Relaxed structures from a DFT study of an adlayer of atomic Br on Al/Sc-terminated Al3Sc(111)

They can include metastable forms and reference structures, such as a clean host or a free molecule. Learned potentials proposed many of the starting structures, and made any amorphous part.

A slab (48 Al, 9 Br and 16 Sc atoms), relaxed in rev-vdW-DF2 with the first 32 atoms held:
73
Lattice="11.5808 0 0 -5.7904 10.0292 0 0 0 22.5" pbc="T T F"
Sc 0 0 6
Al 2.895 0 6
Sc 5.79 0 6
Al 8.686 0 6
Al -1.448 2.507 6
Al 1.448 2.507 6
Al 4.343 2.507 6
Al 7.238 2.507 6
Sc -2.895 5.015 6
Al 0 5.015 6
Sc 2.895 5.015 6
Al 5.79 5.015 6
Al -4.343 7.522 6
Al -1.448 7.522 6
Al 1.448 7.522 6
Al 4.343 7.522 6
Al 1.448 0.836 8.364
Al 4.343 0.836 8.364
Al 7.238 0.836 8.364
Al 10.133 0.836 8.364
Sc 0 3.343 8.364
Al 2.895 3.343 8.364
Sc 5.79 3.343 8.364
Al 8.686 3.343 8.364
Al -1.448 5.85 8.364
Al 1.448 5.85 8.364
Al 4.343 5.85 8.364
Al 7.238 5.85 8.364
Sc -2.895 8.358 8.364
Al 0 8.358 8.364
Sc 2.895 8.358 8.364
Al 5.79 8.358 8.364
Al 5.781 1.636 10.679
Al 0.003 1.655 10.672
Al 4.304 4.197 10.727
Sc 0.018 6.679 10.679
Al -4.35 9.196 10.663
Al -1.436 9.203 10.749
Al 1.444 9.219 10.746
Al 4.363 9.205 10.675
Sc 2.879 1.653 10.776
Sc 8.699 1.659 10.845
Al -1.475 4.166 10.781
Al 1.466 4.181 10.757
Al 7.225 4.167 10.794
Al -2.9 6.651 10.785
Al 2.91 6.68 10.771
Sc 5.797 6.71 10.812
Al -1.455 7.526 12.939
Al 4.373 2.546 12.989
Al 7.112 2.49 13.023
Al -0.031 4.991 13.015
Al 1.462 7.594 12.99
Al 1.376 2.517 13.079
Al 5.722 4.973 13.066
Al -4.282 7.594 13.128
Al 4.285 7.639 13.105
Sc -5.765 10.026 13.079
Al -2.915 9.954 13.117
Al -1.345 2.481 13.172
Sc -0.009 10.023 13.242
Al 2.946 9.959 13.201
Sc 8.66 4.97 13.298
Sc 2.857 5.069 13.257
Br 1.019 6.233 15.15
Br 2.728 3.142 15.193
Br 6.819 3.766 15.198
Br 4.439 6.339 15.236
Br -3.282 6.823 15.318
Br -1.677 10.019 15.328
Br 7.608 0.191 15.372
Br -1.459 3.604 15.368
Br -5.651 10.025 15.579

A slab (48 Al, 9 Br and 16 Sc atoms), relaxed in rev-vdW-DF2 with the first 32 atoms held:
73
Lattice="11.5808 0 0 -5.7904 10.0292 0 0 0 22.5" pbc="T T F"
Sc 0 0 6
Al 2.895 0 6
Sc 5.79 0 6
Al 8.686 0 6
Al -1.448 2.507 6
Al 1.448 2.507 6
Al 4.343 2.507 6
Al 7.238 2.507 6
Sc -2.895 5.015 6
Al 0 5.015 6
Sc 2.895 5.015 6
Al 5.79 5.015 6
Al -4.343 7.522 6
Al -1.448 7.522 6
Al 1.448 7.522 6
Al 4.343 7.522 6
Al 1.448 0.836 8.364
Al 4.343 0.836 8.364
Al 7.238 0.836 8.364
Al 10.133 0.836 8.364
Sc 0 3.343 8.364
Al 2.895 3.343 8.364
Sc 5.79 3.343 8.364
Al 8.686 3.343 8.364
Al -1.448 5.85 8.364
Al 1.448 5.85 8.364
Al 4.343 5.85 8.364
Al 7.238 5.85 8.364
Sc -2.895 8.358 8.364
Al 0 8.358 8.364
Sc 2.895 8.358 8.364
Al 5.79 8.358 8.364
Al 0.018 1.656 10.744
Al 5.79 1.651 10.746
Sc 8.693 1.701 10.75
Al -1.465 4.205 10.677
Al 4.318 4.194 10.737
Al 7.254 4.191 10.742
Al 2.88 6.664 10.677
Al -4.371 9.187 10.748
Al -1.424 9.195 10.681
Al 4.344 9.224 10.748
Sc 2.909 1.652 10.751
Al 1.449 4.188 10.755
Al -2.891 6.682 10.758
Sc 5.759 6.684 10.751
Al 1.436 9.196 10.753
Sc -0.003 6.689 10.867
Al 8.657 0.011 13.045
Al 1.452 2.526 13.038
Al -1.368 2.592 12.984
Al 7.236 7.516 13.034
Al 4.22 7.561 12.982
Al -2.872 9.918 12.991
Al 4.37 2.531 13.061
Al 7.199 2.531 13.058
Al -0.017 4.919 13.141
Al 5.776 4.972 13.051
Al -1.542 7.584 13.14
Al 1.537 7.576 13.149
Sc 11.574 0.007 13.222
Sc -2.899 5.02 13.194
Sc 2.884 5.023 13.185
Sc -0.009 10.027 13.188
Br 9.737 0.733 15.184
Br 1.552 1.22 15.176
Br 6.065 8.078 15.173
Br 4.928 1.468 15.285
Br 7.858 3.546 15.285
Br 1.126 4.911 15.337
Br 4.571 5.057 15.281
Br -2.114 6.587 15.337
Br 0.936 8.553 15.344

A slab (48 Al, 10 Br and 16 Sc atoms), relaxed in rev-vdW-DF2 with the first 32 atoms held:
74
Lattice="11.5808 0 0 -5.7904 10.0292 0 0 0 22.5" pbc="T T F"
Sc 0 0 6
Al 2.895 0 6
Sc 5.79 0 6
Al 8.686 0 6
Al -1.448 2.507 6
Al 1.448 2.507 6
Al 4.343 2.507 6
Al 7.238 2.507 6
Sc -2.895 5.015 6
Al 0 5.015 6
Sc 2.895 5.015 6
Al 5.79 5.015 6
Al -4.343 7.522 6
Al -1.448 7.522 6
Al 1.448 7.522 6
Al 4.343 7.522 6
Al 1.448 0.836 8.364
Al 4.343 0.836 8.364
Al 7.238 0.836 8.364
Al 10.133 0.836 8.364
Sc 0 3.343 8.364
Al 2.895 3.343 8.364
Sc 5.79 3.343 8.364
Al 8.686 3.343 8.364
Al -1.448 5.85 8.364
Al 1.448 5.85 8.364
Al 4.343 5.85 8.364
Al 7.238 5.85 8.364
Sc -2.895 8.358 8.364
Al 0 8.358 8.364
Sc 2.895 8.358 8.364
Al 5.79 8.358 8.364
Al 0.05 1.629 10.734
Sc 2.913 1.671 10.744
Al 5.791 1.674 10.731
Sc 8.718 1.677 10.71
Al -1.488 4.2 10.744
Al 1.459 4.207 10.741
Al 4.302 4.189 10.683
Al 2.901 6.676 10.715
Al -1.43 9.223 10.67
Al 1.417 9.222 10.734
Al 7.25 4.189 10.772
Al -2.886 6.665 10.779
Sc -0.005 6.707 10.789
Sc 5.771 6.668 10.786
Al -4.364 9.183 10.758
Al 4.364 9.228 10.76
Al 7.174 2.473 12.939
Al -2.856 9.942 12.942
Al 1.453 2.535 13.035
Al -1.352 2.557 12.979
Al -0.006 4.963 13.017
Al -4.334 7.543 13.027
Al 1.467 7.641 13.014
Al 4.244 7.561 13.01
Al 8.655 0.026 13.057
Al 4.322 2.594 13.12
Al 5.745 4.899 13.081
Al -1.538 7.59 13.091
Sc 5.745 0.063 13.187
Sc 2.857 5.054 13.178
Sc 8.653 4.98 13.317
Sc -5.772 10.027 13.309
Br 1.336 1.492 15.243
Br 9.557 3.179 15.22
Br 1.067 4.883 15.227
Br 3.871 6.495 15.212
Br 0.782 8.543 15.236
Br 4.851 1.528 15.327
Br 6.692 4.739 15.319
Br -1.905 6.582 15.286
Br 6.778 8.26 15.272
Br 3.865 9.984 15.28

A slab (48 Al, 10 Br and 16 Sc atoms), relaxed in rev-vdW-DF2 with the first 32 atoms held:
74
Lattice="11.5808 0 0 -5.7904 10.0292 0 0 0 22.5" pbc="T T F"
Sc 0 0 6
Al 2.895 0 6
Sc 5.79 0 6
Al 8.686 0 6
Al -1.448 2.507 6
Al 1.448 2.507 6
Al 4.343 2.507 6
Al 7.238 2.507 6
Sc -2.895 5.015 6
Al 0 5.015 6
Sc 2.895 5.015 6
Al 5.79 5.015 6
Al -4.343 7.522 6
Al -1.448 7.522 6
Al 1.448 7.522 6
Al 4.343 7.522 6
Al 1.448 0.836 8.364
Al 4.343 0.836 8.364
Al 7.238 0.836 8.364
Al 10.133 0.836 8.364
Sc 0 3.343 8.364
Al 2.895 3.343 8.364
Sc 5.79 3.343 8.364
Al 8.686 3.343 8.364
Al -1.448 5.85 8.364
Al 1.448 5.85 8.364
Al 4.343 5.85 8.364
Al 7.238 5.85 8.364
Sc -2.895 8.358 8.364
Al 0 8.358 8.364
Sc 2.895 8.358 8.364
Al 5.79 8.358 8.364
Sc 2.88 1.661 10.74
Al -1.484 4.202 10.704
Al 1.443 4.241 10.729
Al 7.253 4.176 10.68
Al -2.908 6.676 10.722
Sc 0.009 6.721 10.73
Al 2.925 6.673 10.742
Sc 5.802 6.659 10.739
Al -1.429 9.2 10.718
Al 1.44 9.221 10.676
Al -0.026 1.689 10.774
Al 5.797 1.661 10.755
Al 4.307 4.173 10.754
Al -4.38 9.218 10.755
Al 4.357 9.218 10.781
Sc 8.67 1.675 10.88
Al 1.443 2.604 12.909
Al 1.531 7.599 12.945
Al 4.353 2.492 13.05
Al 5.802 4.9 12.961
Al -0.06 5.044 13.034
Al -1.492 7.524 13.016
Al -2.877 9.968 13.017
Al -1.488 2.633 13.143
Al -4.349 7.567 13.06
Al 4.372 7.556 13.062
Al 7.129 2.562 13.193
Sc 8.63 5.043 13.161
Al 2.888 9.932 13.167
Sc 0.005 9.999 13.154
Sc 0.006 0.053 13.28
Sc 2.896 5.037 13.261
Br 0.246 2.221 15.013
Br 1.026 5.507 15.223
Br 4.377 6.285 15.193
Br 7.705 6.47 15.241
Br -0.642 8.351 15.209
Br 6.52 1.339 15.322
Br 3.532 3.061 15.259
Br 8.965 3.526 15.334
Br -3.768 9.743 15.287
Br 3.944 9.713 15.4

A slab (48 Al, 10 Br and 16 Sc atoms), relaxed in rev-vdW-DF2 with the first 32 atoms held:
74
Lattice="11.5808 0 0 -5.7904 10.0292 0 0 0 22.5" pbc="T T F"
Sc 0 0 6
Al 2.895 0 6
Sc 5.79 0 6
Al 8.686 0 6
Al -1.448 2.507 6
Al 1.448 2.507 6
Al 4.343 2.507 6
Al 7.238 2.507 6
Sc -2.895 5.015 6
Al 0 5.015 6
Sc 2.895 5.015 6
Al 5.79 5.015 6
Al -4.343 7.522 6
Al -1.448 7.522 6
Al 1.448 7.522 6
Al 4.343 7.522 6
Al 1.448 0.836 8.364
Al 4.343 0.836 8.364
Al 7.238 0.836 8.364
Al 10.133 0.836 8.364
Sc 0 3.343 8.364
Al 2.895 3.343 8.364
Sc 5.79 3.343 8.364
Al 8.686 3.343 8.364
Al -1.448 5.85 8.364
Al 1.448 5.85 8.364
Al 4.343 5.85 8.364
Al 7.238 5.85 8.364
Sc -2.895 8.358 8.364
Al 0 8.358 8.364
Sc 2.895 8.358 8.364
Al 5.79 8.358 8.364
Sc 2.885 1.655 10.729
Sc 8.676 1.655 10.729
Al -1.502 4.171 10.688
Al 4.288 4.172 10.688
Al -2.892 6.656 10.72
Al 2.899 6.656 10.719
Al -4.403 9.194 10.732
Al -1.422 9.23 10.732
Al 1.388 9.193 10.733
Al 4.37 9.231 10.73
Al 0 1.675 10.79
Al 5.79 1.674 10.791
Al 1.436 4.185 10.753
Al 7.227 4.184 10.753
Sc -0.008 6.661 10.776
Sc 5.782 6.662 10.776
Al -1.464 2.621 13.015
Al 4.325 2.623 13.016
Al -1.512 7.539 12.991
Al 4.278 7.54 12.99
Al -4.323 7.586 13.008
Al 1.468 7.587 13.005
Al -2.877 9.947 12.985
Al 2.915 9.947 12.985
Al 1.488 2.517 13.064
Al 7.277 2.518 13.063
Al -0.032 4.904 13.083
Al 5.757 4.904 13.083
Sc 2.866 5.028 13.184
Sc 8.657 5.027 13.183
Sc 0.011 0.038 13.294
Sc 5.801 0.039 13.292
Br 3.875 0.208 15.212
Br 9.666 0.206 15.213
Br -1.81 6.484 15.193
Br 3.981 6.485 15.192
Br 0.971 1.722 15.286
Br 6.763 1.722 15.285
Br 1.134 4.936 15.259
Br 6.924 4.936 15.258
Br -4.813 8.361 15.256
Br 0.975 8.362 15.252

A slab (48 Al, 10 Br and 16 Sc atoms), relaxed in rev-vdW-DF2 with the first 32 atoms held:
74
Lattice="11.5808 0 0 -5.7904 10.0292 0 0 0 22.5" pbc="T T F"
Sc 0 0 6
Al 2.895 0 6
Sc 5.79 0 6
Al 8.686 0 6
Al -1.448 2.507 6
Al 1.448 2.507 6
Al 4.343 2.507 6
Al 7.238 2.507 6
Sc -2.895 5.015 6
Al 0 5.015 6
Sc 2.895 5.015 6
Al 5.79 5.015 6
Al -4.343 7.522 6
Al -1.448 7.522 6
Al 1.448 7.522 6
Al 4.343 7.522 6
Al 1.448 0.836 8.364
Al 4.343 0.836 8.364
Al 7.238 0.836 8.364
Al 10.133 0.836 8.364
Sc 0 3.343 8.364
Al 2.895 3.343 8.364
Sc 5.79 3.343 8.364
Al 8.686 3.343 8.364
Al -1.448 5.85 8.364
Al 1.448 5.85 8.364
Al 4.343 5.85 8.364
Al 7.238 5.85 8.364
Sc -2.895 8.358 8.364
Al 0 8.358 8.364
Sc 2.895 8.358 8.364
Al 5.79 8.358 8.364
Al -0.009 1.657 10.745
Sc 2.894 1.678 10.72
Al 5.812 1.66 10.746
Sc 8.676 1.657 10.734
Al -1.494 4.183 10.7
Al 1.447 4.219 10.747
Al 7.249 4.208 10.734
Al -2.884 6.688 10.727
Al -1.421 9.232 10.681
Al 1.42 9.177 10.702
Al 4.382 9.228 10.707
Al 4.291 4.181 10.756
Sc -0.029 6.683 10.814
Al 2.898 6.658 10.77
Sc 5.783 6.691 10.775
Al -4.339 9.213 10.766
Al 1.347 2.541 12.942
Al 4.355 2.495 13.038
Al 7.249 2.534 13.037
Al 5.789 4.938 13.004
Al -4.307 7.596 12.999
Al 1.461 7.555 13.039
Al 2.948 9.939 12.972
Al -2.785 10.012 13.045
Al -1.491 2.592 13.072
Al -0.058 4.913 13.128
Al -1.528 7.623 13.081
Al 4.269 7.557 13.05
Sc 0.022 0.002 13.213
Sc 5.843 0.002 13.166
Sc 8.66 5.049 13.169
Sc 2.852 4.998 13.315
Br 1.62 1.235 15.048
Br 9.871 0.79 15.165
Br 6.648 1.549 15.216
Br 6.89 4.879 15.208
Br -1.952 6.524 15.237
Br 6.578 8.233 15.228
Br 0.747 8.377 15.246
Br 3.922 3.394 15.26
Br 3.692 6.729 15.282
Br 0.872 4.728 15.368

A slab (48 Al, 12 Br and 16 Sc atoms), relaxed in rev-vdW-DF2 with the first 32 atoms held:
76
Lattice="11.5808 0 0 -5.7904 10.0292 0 0 0 22.5" pbc="T T F"
Sc 0 0 6
Al 2.895 0 6
Sc 5.79 0 6
Al 8.686 0 6
Al -1.448 2.507 6
Al 1.448 2.507 6
Al 4.343 2.507 6
Al 7.238 2.507 6
Sc -2.895 5.015 6
Al 0 5.015 6
Sc 2.895 5.015 6
Al 5.79 5.015 6
Al -4.343 7.522 6
Al -1.448 7.522 6
Al 1.448 7.522 6
Al 4.343 7.522 6
Al 1.448 0.836 8.364
Al 4.343 0.836 8.364
Al 7.238 0.836 8.364
Al 10.133 0.836 8.364
Sc 0 3.343 8.364
Al 2.895 3.343 8.364
Sc 5.79 3.343 8.364
Al 8.686 3.343 8.364
Al -1.448 5.85 8.364
Al 1.448 5.85 8.364
Al 4.343 5.85 8.364
Al 7.238 5.85 8.364
Sc -2.895 8.358 8.364
Al 0 8.358 8.364
Sc 2.895 8.358 8.364
Al 5.79 8.358 8.364
Al 0.016 1.637 10.728
Al 5.807 1.638 10.728
Sc 2.892 1.677 10.745
Sc 8.682 1.677 10.745
Al -1.492 4.185 10.728
Al 1.465 4.218 10.731
Al 4.299 4.185 10.727
Al 7.256 4.218 10.732
Al -2.879 6.652 10.728
Sc -0.004 6.691 10.745
Al 2.912 6.652 10.728
Sc 5.787 6.691 10.745
Al -4.387 9.199 10.728
Al -1.43 9.232 10.732
Al 1.404 9.2 10.727
Al 4.361 9.232 10.732
Al 1.38 2.52 12.979
Al 7.171 2.52 12.98
Al -1.419 2.564 12.985
Al 4.372 2.564 12.985
Al 0.012 4.969 12.986
Al 5.804 4.969 12.985
Al -1.514 7.534 12.979
Al 4.276 7.534 12.98
Al -4.314 7.578 12.985
Al 1.476 7.579 12.984
Al -2.883 9.983 12.986
Al 2.908 9.983 12.986
Sc 2.886 5.022 13.249
Sc 5.781 0.007 13.25
Sc 11.571 0.008 13.25
Sc 8.676 5.022 13.251
Br 3.861 0.023 15.203
Br 9.652 0.024 15.203
Br 0.966 1.658 15.198
Br 6.759 1.655 15.197
Br 3.825 3.347 15.201
Br 9.613 3.346 15.201
Br 0.966 5.038 15.202
Br 6.756 5.037 15.203
Br -1.927 6.671 15.198
Br 3.861 6.67 15.198
Br 0.93 8.362 15.201
Br 6.718 8.361 15.201

A slab (48 Al, 12 Br and 16 Sc atoms), relaxed in rev-vdW-DF2 with the first 32 atoms held:
76
Lattice="11.5808 0 0 -5.7904 10.0292 0 0 0 22.5" pbc="T T F"
Sc 0 0 6
Al 2.895 0 6
Sc 5.79 0 6
Al 8.686 0 6
Al -1.448 2.507 6
Al 1.448 2.507 6
Al 4.343 2.507 6
Al 7.238 2.507 6
Sc -2.895 5.015 6
Al 0 5.015 6
Sc 2.895 5.015 6
Al 5.79 5.015 6
Al -4.343 7.522 6
Al -1.448 7.522 6
Al 1.448 7.522 6
Al 4.343 7.522 6
Al 1.448 0.836 8.364
Al 4.343 0.836 8.364
Al 7.238 0.836 8.364
Al 10.133 0.836 8.364
Sc 0 3.343 8.364
Al 2.895 3.343 8.364
Sc 5.79 3.343 8.364
Al 8.686 3.343 8.364
Al -1.448 5.85 8.364
Al 1.448 5.85 8.364
Al 4.343 5.85 8.364
Al 7.238 5.85 8.364
Sc -2.895 8.358 8.364
Al 0 8.358 8.364
Sc 2.895 8.358 8.364
Al 5.79 8.358 8.364
Al -0.003 1.657 10.701
Al 5.787 1.656 10.702
Al -1.469 4.183 10.695
Al 1.446 4.182 10.72
Al 4.322 4.183 10.695
Al 7.236 4.182 10.72
Al -2.898 6.672 10.701
Al 2.892 6.672 10.702
Al -4.364 9.198 10.695
Al -1.449 9.197 10.72
Al 1.426 9.198 10.696
Al 4.341 9.197 10.72
Sc 2.899 1.675 10.813
Sc 8.69 1.676 10.812
Sc 0.004 6.69 10.812
Sc 5.795 6.69 10.812
Sc 2.869 5.005 13.032
Sc 8.659 5.005 13.031
Sc -0.028 10.019 13.035
Sc 5.764 10.02 13.032
Al 1.367 2.515 13.057
Al 7.158 2.515 13.056
Al -0.044 4.953 13.061
Al 5.747 4.953 13.062
Al -1.529 7.53 13.054
Al 4.263 7.53 13.056
Al -2.939 9.966 13.063
Al 2.852 9.968 13.062
Al -1.429 2.53 13.17
Al 4.361 2.53 13.169
Al -4.325 7.545 13.171
Al 1.466 7.545 13.168
Br 1.421 0.869 15.063
Br 7.212 0.87 15.06
Br 1.402 4.204 15.075
Br 7.194 4.204 15.074
Br -1.474 5.884 15.057
Br 4.316 5.884 15.059
Br -1.492 9.22 15.079
Br 4.298 9.219 15.075
Br 4.289 2.528 15.593
Br 10.076 2.526 15.594
Br 1.39 7.542 15.591
Br 7.181 7.541 15.595

A slab (48 Al and 16 Sc atoms), relaxed in rev-vdW-DF2 with the first 32 atoms held:
64
Lattice="11.5808 0 0 -5.7904 10.0292 0 0 0 22.5" pbc="T T F"
Sc 0 0 6
Al 2.895 0 6
Sc 5.79 0 6
Al 8.686 0 6
Al -1.448 2.507 6
Al 1.448 2.507 6
Al 4.343 2.507 6
Al 7.238 2.507 6
Sc -2.895 5.015 6
Al 0 5.015 6
Sc 2.895 5.015 6
Al 5.79 5.015 6
Al -4.343 7.522 6
Al -1.448 7.522 6
Al 1.448 7.522 6
Al 4.343 7.522 6
Al 1.448 0.836 8.364
Al 4.343 0.836 8.364
Al 7.238 0.836 8.364
Al 10.133 0.836 8.364
Sc 0 3.343 8.364
Al 2.895 3.343 8.364
Sc 5.79 3.343 8.364
Al 8.686 3.343 8.364
Al -1.448 5.85 8.364
Al 1.448 5.85 8.364
Al 4.343 5.85 8.364
Al 7.238 5.85 8.364
Sc -2.895 8.358 8.364
Al 0 8.358 8.364
Sc 2.895 8.358 8.364
Al 5.79 8.358 8.364
Sc 2.891 1.673 10.72
Sc 8.682 1.674 10.719
Sc -0.005 6.689 10.722
Sc 5.786 6.688 10.72
Al -0.003 1.707 10.772
Al 5.786 1.707 10.772
Al -1.429 4.167 10.767
Al 1.413 4.164 10.772
Al 4.362 4.167 10.765
Al 7.205 4.164 10.772
Al -2.899 6.722 10.773
Al 2.891 6.722 10.771
Al -4.323 9.182 10.766
Al -1.481 9.178 10.773
Al 1.468 9.183 10.767
Al 4.309 9.178 10.773
Sc -0.001 0 13.057
Sc 5.787 0.004 13.059
Sc 2.893 5.016 13.056
Sc 8.68 5.015 13.059
Al -1.427 2.528 13.238
Al 4.362 2.529 13.236
Al -0.009 4.989 13.246
Al 5.78 4.987 13.237
Al -4.326 7.541 13.238
Al 1.467 7.543 13.241
Al -2.903 10.004 13.238
Al 2.888 10.002 13.238
Al 1.43 2.517 13.255
Al 7.22 2.518 13.254
Al -1.467 7.532 13.257
Al 4.324 7.531 13.257
